Relaxed structures from a DFT study of these cases:
- the sublimation Hf2(C6H18N4Si)2(NMe2)4(s) → Hf2(C6H18N4Si)2(NMe2)4(g) (C6H18N4Si has SMILES CN(C)[Si]([N-2])(N(C)C)N(C)C); molecular crystal, 2 formula units per primitive cell
- the sublimation 1/2 Hf2(C6H18N4Si)2(NMe2)4(s) → HfC10H30N6Si(g) (C6H18N4Si has SMILES CN(C)[Si]([N-2])(N(C)C)N(C)C); molecular crystal, 2 formula units per primitive cell
- gaseous Hf2(C6H18N4Si)2(NMe2)4 in the saturated vapor over solid Hf2(C6H18N4Si)2(NMe2)4 (C6H18N4Si has SMILES CN(C)[Si]([N-2])(N(C)C)N(C)C); molecular crystal, 2 formula units per primitive cell
- gaseous HfC10H30N6Si in the saturated vapor over solid Hf2(C6H18N4Si)2(NMe2)4 (C6H18N4Si has SMILES CN(C)[Si]([N-2])(N(C)C)N(C)C); molecular crystal, 2 formula units per primitive cell
- gaseous Hf2(C6H18N4Si)2(NMe2)4 (C6H18N4Si has SMILES CN(C)[Si]([N-2])(N(C)C)N(C)C); 2 formula units per primitive cell
- gaseous HfC10H30N6Si, the monomer of Hf2(C6H18N4Si)2(NMe2)4 (C6H18N4Si has SMILES CN(C)[Si]([N-2])(N(C)C)N(C)C); 2 formula units per primitive cell

They can include metastable forms, forms that only their symmetry keeps from distorting, and reference structures, such as a clean host or a free molecule. Many lattices were held, and may come from another functional.

The crystal (HfC10H30N6Si), relaxed in rev-vdW-DF2 with the lattice free:
{"group": "P2_1/c", "cell": {"a": 8.932, "b": 13.812, "c": 14.665, "beta": 114.41}, "sites": [["C", "4e", 0.1098, 0.5028, 0.7972], ["C", "4e", 0.1806, 0.7428, 0.8439], ["C", "4e", 0.1881, 0.5993, 0.0904], ["C", "4e", 0.2059, 0.0047, 0.1678], ["C", "4e", 0.211, 0.2494, 0.8533], ["C", "4e", 0.2525, 0.1809, 0.5921], ["C", "4e", 0.2876, 0.6532, 0.4872], ["C", "4e", 0.3175, 0.1168, 0.9701], ["C", "4e", 0.3285, 0.515, 0.2457], ["C", "4e", 0.4961, 0.7311, 0.7728], ["H", "4e", 0.0224, 0.562, 0.7584], ["H", "4e", 0.0408, 0.0662, 0.2729], ["H", "4e", 0.0721, 0.557, 0.0678], ["H", "4e", 0.0895, 0.715, 0.8712], ["H", "4e", 0.0959, 0.2434, 0.3648], ["H", "4e", 0.1198, 0.6982, 0.2902], ["H", "4e", 0.1238, 0.5554, 0.625], ["H", "4e", 0.1375, 0.0734, 0.1383], ["H", "4e", 0.1443, 0.511, 0.8783], ["H", "4e", 0.1737, 0.6642, 0.131], ["H", "4e", 0.1841, 0.199, 0.7897], ["H", "4e", 0.1959, 0.1427, 0.5199], ["H", "4e", 0.1984, 0.6245, 0.0219], ["H", "4e", 0.2013, 0.1126, 0.9807], ["H", "4e", 0.2052, 0.2439, 0.0813], ["H", "4e", 0.2065, 0.6859, 0.5196], ["H", "4e", 0.2083, 0.6835, 0.8033], ["H", "4e", 0.2125, 0.1448, 0.6452], ["H", "4e", 0.2153, 0.0256, 0.7358], ["H", "4e", 0.2207, 0.5905, 0.4414], ["H", "4e", 0.242, 0.1795, 0.3319], ["H", "4e", 0.307, 0.0633, 0.9114], ["H", "4e", 0.3138, 0.0048, 0.1497], ["H", "4e", 0.3352, 0.5787, 0.2938], ["H", "4e", 0.3613, 0.7275, 0.739], ["H", "4e", 0.3992, 0.6268, 0.5494], ["H", "4e", 0.4193, 0.0939, 0.0403], ["H", "4e", 0.4336, 0.0326, 0.7891], ["H", "4e", 0.4597, 0.1984, 0.7803], ["H", "4e", 0.4671, 0.1917, 0.219], ["Hf", "4e", 0.487, 0.5091, 0.8885], ["N", "4e", 0.2536, 0.505, 0.7748], ["N", "4e", 0.3284, 0.7224, 0.426], ["N", "4e", 0.3314, 0.5428, 0.1512], ["N", "4e", 0.3465, 0.2136, 0.9421], ["N", "4e", 0.4346, 0.1788, 0.6308], ["N", "4e", 0.4934, 0.0968, 0.4864], ["Si", "4e", 0.4911, 0.2106, 0.5272]]}

A free molecule (20 C, 60 H, 2 Hf, 12 N and 2 Si atoms), relaxed in rev-vdW-DF2:
96
pbc="F F F"
H 2.131 3.148 -2.571
H 1.314 3.454 -1.019
H 1.348 4.726 -2.285
H -0.013 4.247 -4.44
H -0.916 2.701 -4.495
H 0.868 2.697 -4.541
H -3.341 3.024 -4.321
H -2.7 4.011 -2.981
H -4.243 3.124 -2.785
H -4.116 0.577 -2.554
H -2.486 -0.167 -2.631
H -3.231 0.522 -4.105
H -2.131 -3.148 2.571
H -1.314 -3.454 1.019
H -1.348 -4.726 2.285
H 0.013 -4.247 4.44
H 0.916 -2.701 4.495
H -0.868 -2.697 4.541
H 3.341 -3.024 4.321
H 2.7 -4.011 2.981
H 4.243 -3.124 2.785
H 4.116 -0.577 2.554
H 2.486 0.167 2.631
H 3.231 -0.522 4.105
H 2.684 3.271 2.771
H 0.984 3.756 2.544
H 2.242 4.369 1.435
H 3.311 2.773 -0.166
H 2.726 1.086 -0.21
H 3.704 1.659 1.172
H -1.68 0.056 4.31
H -1.664 -0.745 2.713
H -3.059 0.275 3.197
H -1.138 3.423 2.911
H -1.232 2.492 4.428
H -2.694 2.726 3.435
H -2.684 -3.271 -2.771
H -0.984 -3.756 -2.544
H -2.242 -4.369 -1.435
H -3.311 -2.773 0.166
H -2.726 -1.086 0.21
H -3.704 -1.659 -1.172
H 1.68 -0.056 -4.31
H 1.664 0.745 -2.713
H 3.059 -0.275 -3.197
H 1.138 -3.423 -2.911
H 1.232 -2.492 -4.428
H 2.694 -2.726 -3.435
H -3.073 2.992 1.252
H -3.106 1.626 0.104
H -3.593 3.258 -0.44
H -1.85 5.022 -0.721
H -0.178 4.664 -0.204
H -1.485 4.75 1.004
H 3.073 -2.992 -1.252
H 3.106 -1.626 -0.104
H 3.593 -3.258 0.44
H 1.85 -5.022 0.721
H 0.178 -4.664 0.204
H 1.485 -4.75 -1.004
N 0.009 3.115 -2.644
N -2.483 1.931 -2.714
N -0.009 -3.115 2.644
N 2.483 -1.931 2.714
N 1.684 2.334 1.141
N -1.284 1.326 2.648
N -1.684 -2.334 -1.141
N 1.284 -1.326 -2.648
N -0.503 0.689 -1.047
N 0.503 -0.689 1.047
C 1.252 3.636 -2.102
C -0.019 3.193 -4.097
C -3.223 3.072 -3.219
C -3.107 0.657 -3.011
C -1.252 -3.636 2.102
C 0.019 -3.193 4.097
C 3.223 -3.072 3.219
C 3.107 -0.657 3.011
C 1.905 3.477 2.007
C 2.906 1.946 0.455
C -1.951 0.177 3.238
C -1.598 2.536 3.38
C -1.905 -3.477 -2.007
C -2.906 -1.946 -0.455
C 1.951 -0.177 -3.238
C 1.598 -2.536 -3.38
C -2.889 2.7 0.207
C -1.232 4.426 -0.021
C 2.889 -2.7 -0.207
C 1.232 -4.426 0.021
N -1.48 2.981 -0.163
N 1.48 -2.981 0.163
Si -1.075 2.115 -1.736
Si 1.075 -2.115 1.736
Hf -0.063 1.254 0.978
Hf 0.063 -1.254 -0.978

A free molecule (20 C, 60 H, 2 Hf, 12 N and 2 Si atoms), relaxed in rev-vdW-DF2:
96
pbc="F F F"
H 2.114 3.12 -2.61
H 1.316 3.434 -1.049
H 1.341 4.702 -2.32
H -0.959 2.683 -4.496
H 0.824 2.669 -4.564
H -0.047 4.224 -4.456
H -3.38 3.024 -4.295
H -2.719 4.01 -2.964
H -4.264 3.132 -2.748
H -4.146 0.582 -2.513
H -2.521 -0.168 -2.61
H -3.281 0.523 -4.075
H -2.114 -3.12 2.61
H -1.316 -3.434 1.049
H -1.341 -4.702 2.32
H 0.047 -4.224 4.456
H 0.959 -2.683 4.496
H -0.824 -2.669 4.564
H 4.264 -3.132 2.748
H 3.38 -3.024 4.295
H 2.719 -4.01 2.964
H 4.146 -0.582 2.513
H 2.521 0.168 2.61
H 3.281 -0.523 4.075
H 2.694 3.354 2.693
H 0.992 3.819 2.444
H 2.247 4.393 1.312
H 3.728 1.692 1.157
H 3.32 2.742 -0.228
H 2.752 1.048 -0.195
H -1.657 0.056 4.302
H -1.661 -0.727 2.697
H -3.039 0.307 3.199
H -1.076 3.431 2.935
H -1.174 2.486 4.443
H -2.638 2.751 3.461
H -2.694 -3.354 -2.693
H -0.992 -3.819 -2.444
H -2.247 -4.393 -1.312
H -3.32 -2.742 0.228
H -2.752 -1.048 0.195
H -3.728 -1.692 -1.157
H 1.657 -0.056 -4.302
H 1.661 0.727 -2.697
H 3.039 -0.307 -3.199
H 1.076 -3.431 -2.935
H 1.174 -2.486 -4.443
H 2.638 -2.751 -3.461
H -3.042 3.011 1.278
H -3.096 1.639 0.14
H -3.588 3.268 -0.407
H -1.854 5.026 -0.719
H -0.17 4.67 -0.245
H -1.445 4.763 0.997
H 3.042 -3.011 -1.278
H 3.096 -1.639 -0.14
H 3.588 -3.268 0.407
H 1.854 -5.026 0.719
H 0.17 -4.67 0.245
H 1.445 -4.763 -0.997
N -0.009 3.096 -2.658
N -2.51 1.93 -2.695
N 0.009 -3.096 2.658
N 2.51 -1.93 2.695
N 1.701 2.343 1.103
N -1.253 1.339 2.652
N -1.701 -2.343 -1.103
N 1.253 -1.339 -2.652
N -0.524 0.682 -1.04
N 0.524 -0.682 1.04
C 1.243 3.614 -2.132
C -0.055 3.171 -4.11
C -3.249 3.073 -3.194
C -3.143 0.658 -2.983
C -1.243 -3.614 2.132
C 0.055 -3.171 4.11
C 3.249 -3.073 3.194
C 3.143 -0.658 2.983
C 1.915 3.523 1.92
C 2.925 1.939 0.431
C -1.932 0.194 3.234
C -1.545 2.546 3.398
C -1.915 -3.523 -1.92
C -2.925 -1.939 -0.431
C 1.932 -0.194 -3.234
C 1.545 -2.546 -3.398
C -2.875 2.713 0.232
C -1.219 4.433 -0.032
C 2.875 -2.713 -0.232
C 1.219 -4.433 0.032
N -1.471 2.988 -0.162
N 1.471 -2.988 0.162
Si -1.091 2.109 -1.733
Si 1.091 -2.109 1.733
Hf -0.047 1.259 0.972
Hf 0.047 -1.259 -0.972

A free molecule (10 C, 30 H, 1 Hf, 6 N and 1 Si atoms), relaxed in rev-vdW-DF2:
48
pbc="F F F"
H 0.054 2.275 3.388
H 0.264 0.652 2.695
H -1.239 1.055 3.584
H -2.848 2.798 2.382
H -2.225 3.475 0.847
H -1.402 3.844 2.381
H -3.179 3.17 -1.328
H -3.258 1.641 -0.413
H -3.118 1.613 -2.195
H -0.897 2.212 -3.23
H 0.436 2.669 -2.119
H -0.934 3.791 -2.393
H 3.11 -3.419 1.848
H 1.613 -3.507 0.88
H 1.514 -3.336 2.649
H 2.087 -1.134 3.687
H 2.655 0.185 2.614
H 3.698 -1.231 2.929
H 2.734 -0.705 -3.719
H 1.428 0.29 -3.016
H 1.032 -1.184 -3.957
H 2.304 -3.466 -1.323
H 3.265 -2.883 -2.706
H 1.58 -3.413 -2.955
H -1.526 -2.031 -1.428
H -1.132 -0.43 -2.121
H -2.675 -0.671 -1.253
H -2.673 -0.78 1.226
H -1.113 -0.989 2.071
H -1.712 -2.271 0.985
N 1.175 1.14 -0.102
N -1.073 1.893 1.632
N -1.339 2.119 -1.151
N 2.07 -1.565 1.6
N 1.787 -1.522 -1.993
C -0.476 1.445 2.879
C -1.93 3.051 1.814
C -2.783 2.135 -1.275
C -0.65 2.726 -2.277
C 2.082 -3.012 1.752
C 2.651 -0.905 2.758
C 1.742 -0.744 -3.224
C 2.252 -2.875 -2.253
C -1.603 -0.94 -1.27
C -1.645 -1.178 1.13
N -0.941 -0.551 -0.005
Si -0.473 1.33 0.112
Hf 1.307 -0.77 -0.135
